Relaxed structures from a DFT study of B on Ge's site next to a vacancy of Si in SiGe (F-43m)

They can include metastable forms and reference structures, such as a clean host or a free molecule. Learned potentials proposed many of the starting structures, and made any amorphous part.

A periodic cell (1 B, 107 Ge and 107 Si atoms, net moment 1 μB), relaxed in HSE06:
215
Lattice="-0.0001 0 -16.6403 16.6402 0 0.0001 0 -16.6402 0" pbc="T T T"
Ge 8.328 -13.874 -16.618
Ge 5.554 -11.101 -16.636
B 10.762 -16.308 -16.309
Si 12.292 -15.367 -15.355
Si 9.82 -1.198 -15.355
Si 1.362 -15.262 -15.268
Si 4.146 -12.478 -15.258
Si 15.207 -12.534 -15.273
Si 1.372 -9.721 -15.263
Si 6.931 -9.692 -15.258
Si 12.476 -9.705 -15.259
Si 4.174 -6.919 -15.263
Si 9.715 -6.909 -15.268
Si 15.249 -6.928 -15.256
Si 1.382 -4.156 -15.256
Si 6.987 -4.113 -15.273
Si 12.491 -4.125 -15.264
Si 4.158 -1.383 -15.259
Si 15.218 -1.398 -15.264
Si 6.92 -15.241 -15.244
Si 9.694 -12.467 -15.244
Ge 8.327 -16.611 -13.871
Ge 5.529 -13.857 -13.862
Ge 11.064 -13.874 -13.871
Ge 16.622 -13.876 -13.876
Ge 2.763 -11.093 -13.867
Ge 8.31 -11.075 -13.862
Ge 13.858 -11.108 -13.883
Ge 5.546 -8.31 -13.867
Ge 11.095 -8.306 -13.879
Ge 16.635 -8.324 -13.873
Ge 2.777 -5.542 -13.873
Ge 8.329 -5.529 -13.876
Ge 13.868 -5.534 -13.869
Ge 5.561 -2.765 -13.883
Ge 16.627 -2.775 -13.869
Ge 11.092 -2.7 -13.92
Ge 2.759 -0.002 -13.879
Ge 13.793 0.001 -13.92
Si 4.143 -15.254 -12.485
Si 15.211 -15.264 -12.52
Si 9.691 -15.237 -12.463
Si 1.373 -12.487 -12.486
Si 6.924 -12.47 -12.48
Si 12.476 -12.489 -12.492
Si 4.156 -9.703 -12.483
Si 9.707 -9.689 -12.485
Si 15.248 -9.72 -12.492
Si 1.389 -6.936 -12.489
Si 6.941 -6.92 -12.486
Si 12.481 -6.928 -12.484
Si 4.173 -4.154 -12.492
Si 15.255 -4.161 -12.477
Si 9.717 -4.118 -12.52
Si 1.381 -1.387 -12.484
Si 6.943 -1.382 -12.492
Si 12.477 -1.383 -12.478
Ge 5.544 -16.634 -11.105
Ge 11.088 -16.635 -11.095
Ge 2.761 -13.869 -11.092
Ge 8.304 -13.851 -11.08
Ge 13.861 -13.872 -11.103
Ge 5.54 -11.087 -11.089
Ge 11.087 -11.091 -11.105
Ge 16.633 -11.098 -11.094
Ge 2.772 -8.319 -11.093
Ge 8.322 -8.307 -11.092
Ge 13.865 -8.331 -11.102
Ge 0.006 -5.553 -11.096
Ge 5.552 -5.54 -11.095
Ge 11.092 -5.523 -11.117
Ge 2.784 -2.771 -11.102
Ge 8.325 -2.767 -11.103
Ge 13.866 -2.772 -11.095
Ge 16.617 0.001 -11.117
Si 1.37 -15.26 -9.712
Si 12.474 -15.25 -9.709
Si 6.917 -15.248 -9.706
Si 4.152 -12.481 -9.705
Si 9.701 -12.464 -9.706
Si 15.246 -12.488 -9.708
Si 1.384 -9.712 -9.709
Si 6.935 -9.699 -9.705
Si 12.478 -9.713 -9.703
Si 4.165 -6.931 -9.709
Si 9.713 -6.916 -9.712
Si 15.257 -6.948 -9.716
Si 1.401 -4.163 -9.717
Si 6.942 -4.152 -9.708
Si 12.48 -4.159 -9.712
Si 4.166 -1.385 -9.703
Si 9.703 -1.381 -9.709
Si 15.252 -1.387 -9.712
Ge 8.31 -16.635 -8.328
Ge 5.536 -13.864 -8.308
Ge 11.088 -13.857 -8.328
Ge 16.63 -13.874 -8.315
Ge 2.768 -11.096 -8.316
Ge 8.318 -11.083 -8.308
Ge 13.861 -11.108 -8.31
Ge 0 -8.33 -8.317
Ge 5.549 -8.315 -8.316
Ge 11.094 -8.314 -8.313
Ge 13.869 -5.558 -8.338
Ge 2.783 -5.547 -8.317
Ge 8.327 -5.537 -8.315
Ge 0.011 -2.776 -8.338
Ge 5.562 -2.767 -8.311
Ge 11.095 -2.768 -8.327
Ge 2.767 0 -8.313
Ge 13.862 -0.001 -8.327
Si 9.691 -15.238 -6.955
Si 15.274 -4.18 -6.968
Si 4.159 -15.258 -6.914
Si 15.24 -15.263 -6.926
Si 1.381 -12.488 -6.929
Si 6.93 -12.477 -6.924
Si 12.47 -12.497 -6.915
Si 4.161 -9.708 -6.932
Si 9.712 -9.706 -6.914
Si 15.251 -9.719 -6.929
Si 1.394 -6.941 -6.935
Si 6.942 -6.928 -6.929
Si 12.489 -6.923 -6.925
Si 4.172 -4.158 -6.929
Si 9.717 -4.146 -6.926
Si 1.377 -1.396 -6.925
Si 6.95 -1.377 -6.915
Si 12.479 -1.386 -6.937
Ge 11.073 -16.62 -5.581
Ge 0.007 -5.554 -5.554
Ge 13.892 -2.799 -5.597
Ge 5.567 -16.636 -5.519
Ge 2.758 -13.875 -5.532
Ge 8.319 -13.866 -5.539
Ge 13.852 -13.898 -5.521
Ge 5.543 -11.09 -5.538
Ge 11.089 -11.113 -5.519
Ge 16.634 -11.111 -5.536
Ge 2.778 -8.325 -5.541
Ge 8.328 -8.305 -5.532
Ge 13.868 -8.326 -5.545
Ge 5.564 -5.54 -5.536
Ge 11.104 -5.521 -5.532
Ge 2.779 -2.774 -5.545
Ge 8.351 -2.758 -5.521
Ge 16.614 -0.011 -5.532
Si 4.157 -12.488 -4.153
Si 1.386 -9.718 -4.157
Si 6.941 -9.703 -4.153
Si 12.478 -9.709 -4.154
Si 4.171 -6.933 -4.157
Si 15.261 -6.941 -4.164
Si 1.394 -4.168 -4.165
Si 12.521 -4.122 -4.154
Si 4.162 -1.385 -4.154
Si 15.216 -1.427 -4.154
Si 1.361 -15.27 -4.147
Si 6.972 -15.257 -4.121
Si 12.447 -15.305 -4.131
Si 9.71 -12.518 -4.121
Si 15.236 -12.503 -4.149
Si 9.723 -6.908 -4.147
Si 6.956 -4.142 -4.149
Si 9.758 -1.353 -4.131
Ge 16.549 -13.953 -2.757
Ge 5.55 -13.871 -2.768
Ge 2.754 -11.119 -2.765
Ge 8.325 -11.097 -2.768
Ge 13.859 -11.1 -2.768
Ge 0.003 -8.328 -2.772
Ge 5.572 -8.3 -2.765
Ge 11.099 -8.313 -2.768
Ge 2.781 -5.55 -2.772
Ge 8.407 -5.455 -2.757
Ge 13.882 -5.547 -2.782
Ge 0 -2.789 -2.782
Ge 5.553 -2.766 -2.768
Ge 11.346 -2.547 -2.754
Ge 13.64 -0.253 -2.753
Ge 2.766 -0.006 -2.768
Ge 8.379 -16.627 -2.707
Ge 11.081 -13.926 -2.707
Si 15.097 -15.402 -1.389
Si 4.155 -15.255 -1.386
Si 1.336 -12.528 -1.389
Si 6.944 -12.491 -1.385
Si 12.47 -12.49 -1.387
Si 4.167 -9.714 -1.388
Si 9.708 -9.702 -1.386
Si 15.248 -9.712 -1.387
Si 1.393 -6.94 -1.388
Si 6.981 -6.882 -1.389
Si 12.488 -6.919 -1.389
Si 4.165 -4.155 -1.387
Si 15.254 -4.16 -1.388
Si 9.855 -4.004 -1.389
Si 1.372 -1.394 -1.389
Si 6.944 -1.377 -1.387
Si 9.816 -15.363 -1.205
Ge 5.548 -16.636 0
Ge 2.758 -13.875 -0.003
Ge 13.777 -13.943 0
Ge 11.089 -11.095 0
Ge 16.609 -11.124 -0.001
Ge 2.78 -8.327 0.001
Ge 8.328 -8.305 -0.003
Ge 13.865 -8.317 -0.003
Ge 0.004 -5.551 0
Ge 5.578 -5.516 -0.001
Ge 11.115 -5.511 -0.006
Ge 2.77 -2.772 -0.003
Ge 13.85 -2.757 -0.049
Ge 8.396 -2.683 0
Ge 16.605 -0.021 -0.006

A periodic cell (1 B, 107 Ge and 107 Si atoms, charge -2, net moment 1 μB), relaxed in HSE06:
215
Lattice="-0.0001 0 -16.6403 16.6402 0 0.0001 0 -16.6402 0" pbc="T T T"
Ge 5.552 -16.636 -16.638
Ge 2.759 -13.874 -16.632
Ge 8.392 -13.914 -16.63
Ge 16.611 -11.117 -16.621
Ge 2.771 -8.322 -16.637
Ge 13.863 -8.322 -16.636
Ge 11.096 -5.542 -16.638
Ge 16.62 -5.522 -16.638
Ge 2.759 -2.761 -16.637
Ge 13.823 -2.701 -16.613
Ge 16.58 -0.003 -16.609
Ge 13.614 -13.971 -16.4
Si 9.84 -1.272 -15.418
Si 6.952 -15.252 -15.257
Si 4.16 -12.488 -15.255
Si 15.193 -12.522 -15.263
Si 1.377 -9.716 -15.253
Si 6.94 -9.713 -15.254
Si 12.479 -9.719 -15.255
Si 4.166 -6.929 -15.253
Si 9.708 -6.932 -15.255
Si 15.25 -6.929 -15.253
Si 6.95 -4.141 -15.253
Si 12.481 -4.148 -15.253
Si 4.157 -1.378 -15.254
Si 1.356 -15.253 -15.249
Si 9.761 -12.509 -15.229
Si 1.381 -4.154 -15.246
Si 15.186 -1.333 -15.165
Ge 13.646 -16.444 -14.089
Ge 11.335 -13.972 -14.123
Ge 2.76 -16.635 -13.869
Ge 8.405 -16.625 -13.933
Ge 5.555 -13.87 -13.87
Ge 16.598 -13.879 -13.855
Ge 2.769 -11.101 -13.866
Ge 8.337 -11.108 -13.888
Ge 13.876 -11.092 -13.857
Ge 0.004 -8.314 -13.866
Ge 5.552 -8.322 -13.871
Ge 11.097 -8.322 -13.871
Ge 2.78 -5.54 -13.87
Ge 8.331 -5.535 -13.868
Ge 13.868 -5.54 -13.866
Ge 5.56 -2.756 -13.87
Ge 16.622 -2.765 -13.881
Ge 11.121 -2.701 -13.911
Si 15.178 -15.328 -12.555
Si 9.837 -15.21 -12.605
Si 4.161 -15.255 -12.487
Si 1.371 -12.494 -12.489
Si 6.955 -12.487 -12.49
Si 12.469 -12.522 -12.541
Si 4.165 -9.714 -12.484
Si 9.713 -9.719 -12.489
Si 15.255 -9.699 -12.478
Si 1.395 -6.929 -12.48
Si 6.941 -6.931 -12.485
Si 12.481 -6.929 -12.483
Si 15.258 -4.155 -12.476
Si 4.169 -4.148 -12.484
Si 9.728 -4.113 -12.523
Si 1.372 -1.386 -12.483
Si 6.989 -1.364 -12.525
Si 12.568 -1.332 -12.549
Ge 8.384 -13.893 -11.16
Ge 11.125 -0.002 -11.155
Ge 5.576 -16.638 -11.121
Ge 16.615 -16.623 -11.119
Ge 2.77 -13.87 -11.096
Ge 13.878 -13.879 -11.136
Ge -0.001 -11.096 -11.094
Ge 5.558 -11.104 -11.1
Ge 11.113 -11.117 -11.123
Ge 2.778 -8.324 -11.095
Ge 8.329 -8.324 -11.101
Ge 13.868 -8.314 -11.09
Ge 0.002 -5.545 -11.092
Ge 5.552 -5.543 -11.098
Ge 11.096 -5.522 -11.114
Ge 2.773 -2.764 -11.1
Ge 8.334 -2.761 -11.109
Ge 13.853 -2.765 -11.112
Si 1.379 -15.262 -9.715
Si 12.485 -15.253 -9.738
Si 6.966 -15.246 -9.74
Si 4.164 -12.485 -9.71
Si 9.718 -12.49 -9.731
Si 15.245 -12.495 -9.722
Si 1.387 -9.711 -9.706
Si 6.94 -9.71 -9.711
Si 12.48 -9.716 -9.717
Si 4.163 -6.932 -9.709
Si 9.714 -6.926 -9.721
Si 15.254 -6.929 -9.699
Si 1.388 -4.153 -9.706
Si 6.944 -4.15 -9.718
Si 12.488 -4.154 -9.713
Si 4.172 -1.378 -9.72
Si 9.729 -1.364 -9.739
Si 15.251 -1.386 -9.722
Ge 2.776 -16.638 -8.318
Ge 8.332 -16.638 -8.336
Ge 13.864 -16.635 -8.333
Ge 5.562 -13.874 -8.332
Ge 11.102 -13.874 -8.334
Ge 16.638 -13.87 -8.323
Ge 2.775 -11.099 -8.319
Ge 8.329 -11.106 -8.332
Ge 13.867 -11.101 -8.325
Ge -0.001 -8.324 -8.315
Ge 5.55 -8.323 -8.324
Ge 11.097 -8.322 -8.322
Ge 2.773 -5.545 -8.321
Ge 8.325 -5.544 -8.328
Ge 13.864 -5.54 -8.313
Ge 5.55 -2.769 -8.327
Ge 11.097 -2.761 -8.335
Ge 16.634 -2.764 -8.321
Si 4.167 -15.252 -6.926
Si 9.712 -15.253 -6.938
Si 15.247 -15.255 -6.932
Si 1.384 -12.485 -6.93
Si 6.941 -12.485 -6.935
Si 12.479 -12.488 -6.934
Si 4.161 -9.708 -6.933
Si 9.712 -9.724 -6.931
Si 15.25 -9.714 -6.929
Si 1.384 -6.932 -6.93
Si 6.937 -6.933 -6.938
Si 12.481 -6.929 -6.927
Si 4.159 -4.155 -6.935
Si 9.712 -4.15 -6.944
Si 15.25 -4.148 -6.924
Si 1.374 -1.378 -6.921
Si 6.938 -1.379 -6.942
Si 12.48 -1.378 -6.937
Ge 8.322 -8.328 -5.551
Ge 8.318 -2.772 -5.555
Ge 11.096 -16.636 -5.542
Ge 16.613 -16.638 -5.518
Ge 2.762 -13.874 -5.531
Ge 8.33 -13.869 -5.541
Ge 13.863 -13.87 -5.539
Ge 5.547 -11.099 -5.547
Ge 11.093 -11.118 -5.526
Ge 16.634 -11.104 -5.535
Ge 2.77 -8.323 -5.544
Ge 13.862 -8.322 -5.541
Ge 5.545 -5.548 -5.549
Ge 11.092 -5.53 -5.542
Ge 16.636 -5.543 -5.541
Ge 2.767 -2.769 -5.544
Ge 13.864 -2.756 -5.533
Ge 5.559 0 -5.535
Si 4.159 -12.485 -4.153
Si 1.382 -9.711 -4.154
Si 6.936 -9.715 -4.157
Si 12.479 -9.713 -4.154
Si 4.156 -6.933 -4.156
Si 9.707 -6.932 -4.167
Si 15.248 -6.931 -4.152
Si 1.375 -4.15 -4.15
Si 6.93 -4.156 -4.163
Si 4.151 -1.379 -4.156
Si 9.705 -1.389 -4.161
Si 6.952 -15.252 -4.141
Si 12.477 -15.252 -4.142
Si 1.353 -15.246 -4.128
Si 9.719 -12.52 -4.116
Si 15.244 -12.487 -4.138
Si 12.481 -4.141 -4.143
Si 15.208 -1.364 -4.104
Ge 2.757 -16.638 -2.762
Ge 5.553 -13.868 -2.764
Ge 2.761 -11.106 -2.764
Ge 8.326 -11.101 -2.767
Ge 13.846 -11.108 -2.756
Ge 5.542 -8.328 -2.771
Ge 11.092 -8.317 -2.777
Ge 16.632 -8.325 -2.765
Ge 8.313 -5.552 -2.78
Ge 2.766 -5.544 -2.769
Ge 13.866 -5.535 -2.763
Ge 5.539 -2.772 -2.775
Ge 16.625 -2.761 -2.759
Ge 13.801 -16.625 -2.688
Ge 11.104 -13.914 -2.702
Ge 16.574 -13.893 -2.71
Ge 11.084 -2.754 -2.749
Ge 8.346 -0.007 -2.748
Si 4.155 -15.253 -1.381
Si 1.363 -12.49 -1.375
Si 6.977 -12.52 -1.374
Si 4.163 -9.724 -1.381
Si 9.707 -9.7 -1.386
Si 15.245 -9.719 -1.38
Si 1.373 -6.926 -1.379
Si 6.927 -6.932 -1.387
Si 12.478 -6.932 -1.385
Si 4.15 -4.15 -1.382
Si 9.701 -4.166 -1.393
Si 15.211 -4.113 -1.366
Si 1.355 -1.364 -1.365
Si 6.933 -1.389 -1.389
Si 9.837 -15.414 -1.256
Si 15.13 -15.212 -1.257
Si 12.504 -12.51 -1.332
Si 12.316 -1.272 -1.253
B 10.781 -0.318 -0.312
Ge 5.567 -11.118 0
Ge 11.082 -11.095 -0.01
Ge 8.317 -8.317 -0.002
Ge 5.552 -5.53 -0.001
Ge 8.344 -2.754 -0.01

A periodic cell (1 B, 107 Ge and 107 Si atoms, charge +1), relaxed in HSE06:
215
Lattice="-0.0001 0 -16.6403 16.6402 0 0.0001 0 -16.6402 0" pbc="T T T"
Ge 5.548 -16.634 -16.635
Ge 8.324 -13.87 -16.611
Ge 13.783 -13.921 -16.627
Ge 5.552 -11.098 -16.634
Ge 11.088 -11.095 -16.635
Ge 16.613 -11.118 -16.638
Ge 2.773 -8.319 -16.638
Ge 5.571 -5.519 -16.638
Ge 8.374 -2.689 -16.627
B 10.763 -16.31 -16.311
Si 12.289 -15.359 -15.359
Si 9.812 -1.196 -15.359
Si 1.383 -15.25 -15.251
Si 4.15 -12.474 -15.252
Si 15.212 -12.521 -15.261
Si 1.37 -9.713 -15.26
Si 6.927 -9.696 -15.252
Si 12.476 -9.707 -15.254
Si 4.167 -6.917 -15.26
Si 9.703 -6.93 -15.251
Si 15.243 -6.926 -15.265
Si 1.379 -4.149 -15.265
Si 6.974 -4.119 -15.261
Si 12.45 -4.098 -15.307
Si 4.161 -1.382 -15.254
Si 15.192 -1.356 -15.307
Si 6.918 -15.239 -15.239
Si 9.692 -12.464 -15.239
Ge 8.324 -16.61 -13.871
Ge 13.783 -16.626 -13.922
Ge 5.53 -13.855 -13.855
Ge 11.064 -13.87 -13.871
Ge 16.626 -13.871 -13.871
Ge 2.762 -11.089 -13.866
Ge 8.308 -11.076 -13.855
Ge 13.859 -11.102 -13.873
Ge 5.542 -8.308 -13.866
Ge 11.092 -8.316 -13.869
Ge 16.632 -8.317 -13.872
Ge 2.77 -5.539 -13.872
Ge 8.324 -5.532 -13.871
Ge 13.864 -5.509 -13.903
Ge 5.555 -2.766 -13.874
Ge 16.603 -2.771 -13.903
Ge 11.08 -2.689 -13.922
Ge 2.769 0.001 -13.869
Si 4.15 -15.251 -12.474
Si 15.212 -15.261 -12.521
Si 9.692 -15.239 -12.465
Si 1.375 -12.482 -12.483
Si 6.926 -12.472 -12.473
Si 12.476 -12.49 -12.49
Si 4.155 -9.702 -12.482
Si 9.705 -9.696 -12.474
Si 15.246 -9.711 -12.489
Si 1.385 -6.931 -12.489
Si 6.935 -6.921 -12.482
Si 12.473 -6.91 -12.502
Si 4.164 -4.153 -12.489
Si 9.714 -4.119 -12.521
Si 15.243 -4.149 -12.491
Si 1.364 -1.38 -12.502
Si 6.943 -1.382 -12.49
Si 12.475 -1.381 -12.482
Ge 5.552 -16.633 -11.099
Ge 11.088 -16.634 -11.095
Ge 16.613 -16.637 -11.118
Ge 2.762 -13.865 -11.089
Ge 8.308 -13.855 -11.077
Ge 13.859 -13.873 -11.102
Ge 5.54 -11.087 -11.087
Ge 11.087 -11.098 -11.099
Ge 16.633 -11.094 -11.094
Ge 2.77 -8.317 -11.095
Ge 8.318 -8.309 -11.089
Ge 13.863 -8.314 -11.111
Ge 5.547 -5.54 -11.094
Ge 11.091 -5.519 -11.118
Ge 16.638 -5.545 -11.106
Ge 2.768 -2.769 -11.111
Ge 8.326 -2.766 -11.103
Ge 13.861 -2.768 -11.097
Si 1.37 -15.26 -9.714
Si 6.927 -15.251 -9.697
Si 12.476 -15.253 -9.708
Si 4.155 -12.481 -9.702
Si 9.705 -12.474 -9.697
Si 15.246 -12.489 -9.712
Si 1.385 -9.71 -9.71
Si 6.935 -9.702 -9.702
Si 12.478 -9.71 -9.711
Si 4.163 -6.932 -9.71
Si 9.713 -6.917 -9.714
Si 15.254 -6.938 -9.72
Si 1.392 -4.16 -9.72
Si 6.942 -4.153 -9.712
Si 12.48 -4.157 -9.713
Si 4.164 -1.385 -9.711
Si 9.706 -1.382 -9.708
Si 15.251 -1.386 -9.713
Ge 2.773 -16.638 -8.32
Ge 5.542 -13.865 -8.309
Ge 11.092 -13.869 -8.316
Ge 16.632 -13.872 -8.317
Ge 2.771 -11.094 -8.318
Ge 8.318 -11.089 -8.309
Ge 13.863 -11.11 -8.315
Ge -0.001 -8.325 -8.326
Ge 5.548 -8.317 -8.318
Ge 11.091 -8.319 -8.32
Ge 13.868 -5.553 -8.335
Ge 2.778 -5.546 -8.325
Ge 8.325 -5.539 -8.317
Ge 0.006 -2.774 -8.335
Ge 5.564 -2.769 -8.315
Ge 11.096 -2.769 -8.325
Ge 8.322 0.001 -8.316
Ge 13.863 -0.002 -8.325
Si 15.27 -4.177 -6.958
Si 4.167 -15.26 -6.918
Si 9.704 -15.25 -6.93
Si 15.243 -15.264 -6.926
Si 1.385 -12.489 -6.932
Si 6.935 -12.482 -6.922
Si 12.473 -12.502 -6.911
Si 4.163 -9.71 -6.932
Si 9.713 -9.713 -6.918
Si 15.254 -9.72 -6.939
Si 1.394 -6.941 -6.941
Si 6.942 -6.932 -6.932
Si 12.491 -6.935 -6.935
Si 4.173 -4.16 -6.939
Si 9.718 -4.149 -6.926
Si 1.388 -1.398 -6.935
Si 6.955 -1.38 -6.911
Si 12.483 -1.39 -6.935
Ge 13.868 -8.335 -5.553
Ge 0.01 -5.556 -5.557
Ge 2.788 -2.774 -5.553
Ge 13.886 -2.792 -5.582
Ge 11.094 -0.001 -5.551
Ge 5.571 -16.637 -5.52
Ge 2.77 -13.872 -5.539
Ge 8.324 -13.871 -5.532
Ge 13.864 -13.902 -5.51
Ge -0.002 -11.106 -5.545
Ge 5.547 -11.094 -5.54
Ge 11.091 -11.118 -5.52
Ge 2.778 -8.325 -5.547
Ge 8.325 -8.317 -5.539
Ge 5.559 -5.545 -5.545
Ge 11.092 -5.546 -5.546
Ge 8.355 -2.771 -5.51
Ge -0.001 0.001 -5.546
Si 4.165 -12.489 -4.153
Si 1.392 -9.719 -4.161
Si 6.942 -9.711 -4.153
Si 12.48 -9.713 -4.158
Si 15.27 -6.958 -4.177
Si 4.173 -6.939 -4.161
Si 1.411 -4.177 -4.177
Si 12.53 -4.167 -4.167
Si 4.166 -1.386 -4.158
Si 15.26 -1.436 -4.167
Si 1.379 -15.264 -4.15
Si 6.974 -15.261 -4.119
Si 12.45 -15.306 -4.099
Si 9.714 -12.521 -4.119
Si 15.243 -12.491 -4.15
Si 9.718 -6.926 -4.15
Si 6.944 -4.15 -4.15
Si 9.759 -1.356 -4.099
Ge 5.556 -13.873 -2.766
Ge 16.604 -13.902 -2.771
Ge 2.768 -11.11 -2.769
Ge 8.326 -11.102 -2.766
Ge 13.861 -11.097 -2.768
Ge 0.006 -8.335 -2.775
Ge 5.563 -8.315 -2.769
Ge 11.096 -8.324 -2.77
Ge 2.788 -5.553 -2.775
Ge 13.886 -5.581 -2.792
Ge 8.355 -5.51 -2.771
Ge 0.035 -2.792 -2.793
Ge 5.55 -2.768 -2.768
Ge 11.205 -2.761 -2.761
Ge 13.854 -0.112 -2.76
Ge 2.778 -0.002 -2.77
Ge 8.374 -16.626 -2.689
Ge 11.08 -13.921 -2.689
Si 4.161 -15.253 -1.382
Si 15.193 -15.306 -1.356
Si 1.364 -12.501 -1.38
Si 6.943 -12.49 -1.382
Si 12.475 -12.482 -1.382
Si 4.164 -9.71 -1.385
Si 9.707 -9.707 -1.382
Si 15.251 -9.713 -1.387
Si 1.388 -6.934 -1.398
Si 6.955 -6.911 -1.38
Si 12.483 -6.935 -1.39
Si 4.166 -4.157 -1.387
Si 15.26 -4.166 -1.436
Si 9.759 -4.099 -1.356
Si 1.388 -1.389 -1.39
Si 6.935 -1.381 -1.382
Si 9.812 -15.359 -1.196
Ge 13.853 -2.759 -0.114
Ge 2.77 -13.869 0.001
Ge 8.322 -8.316 0.001
Ge 13.863 -8.324 -0.003
Ge 11.094 -5.55 -0.001
Ge -0.001 -5.546 0.001
Ge 2.778 -2.769 -0.003
Ge 0.004 -0.001 -0.001

The perfect supercell (32 Ge and 32 Si atoms), relaxed in HSE06:
64
Lattice="-0.0001 0 -11.0936 11.0935 0 0.0001 0 -11.0935 0" pbc="T T T"
Si 1.386 -9.706 -9.708
Si 6.933 -9.706 -9.708
Si 4.159 -6.933 -9.708
Si 9.706 -6.933 -9.708
Si 1.386 -4.159 -9.708
Si 6.933 -4.159 -9.708
Si 4.159 -1.386 -9.708
Si 9.706 -1.386 -9.708
Ge 0.001 -8.321 -8.319
Ge 5.547 -8.321 -8.319
Ge 2.774 -5.548 -8.319
Ge 8.321 -5.548 -8.319
Ge 0.001 -2.774 -8.319
Ge 5.547 -2.774 -8.319
Ge 2.774 -0.001 -8.319
Ge 8.321 -0.001 -8.319
Si 4.159 -9.706 -6.934
Si 9.706 -9.706 -6.934
Si 1.386 -6.933 -6.934
Si 6.933 -6.933 -6.934
Si 4.159 -4.159 -6.934
Si 9.706 -4.159 -6.934
Si 1.386 -1.386 -6.934
Si 6.933 -1.386 -6.934
Ge 2.774 -8.321 -5.546
Ge 8.321 -8.321 -5.546
Ge 0.001 -5.548 -5.546
Ge 5.548 -5.548 -5.546
Ge 2.774 -2.774 -5.546
Ge 8.321 -2.774 -5.546
Ge 0.001 -0.001 -5.546
Ge 5.548 -0.001 -5.546
Si 1.386 -9.706 -4.161
Si 6.933 -9.706 -4.161
Si 4.159 -6.933 -4.161
Si 9.706 -6.933 -4.161
Si 1.386 -4.159 -4.161
Si 6.933 -4.159 -4.161
Si 4.159 -1.386 -4.161
Si 9.706 -1.386 -4.161
Ge 0.001 -8.321 -2.773
Ge 5.548 -8.321 -2.773
Ge 2.774 -5.548 -2.773
Ge 8.321 -5.548 -2.773
Ge 0.001 -2.774 -2.773
Ge 5.548 -2.774 -2.773
Ge 2.774 -0.001 -2.773
Ge 8.321 -0.001 -2.773
Si 4.159 -9.706 -1.387
Si 9.706 -9.706 -1.387
Si 1.386 -6.933 -1.387
Si 6.933 -6.933 -1.387
Si 4.159 -4.159 -1.387
Si 9.706 -4.159 -1.387
Si 1.386 -1.386 -1.387
Si 6.933 -1.386 -1.387
Ge 2.774 -8.321 0.001
Ge 8.321 -8.321 0.001
Ge 0.001 -5.548 0.001
Ge 5.548 -5.548 0.001
Ge 2.774 -2.774 0.001
Ge 8.321 -2.774 0.001
Ge 0.001 -0.001 0.001
Ge 5.548 -0.001 0.001
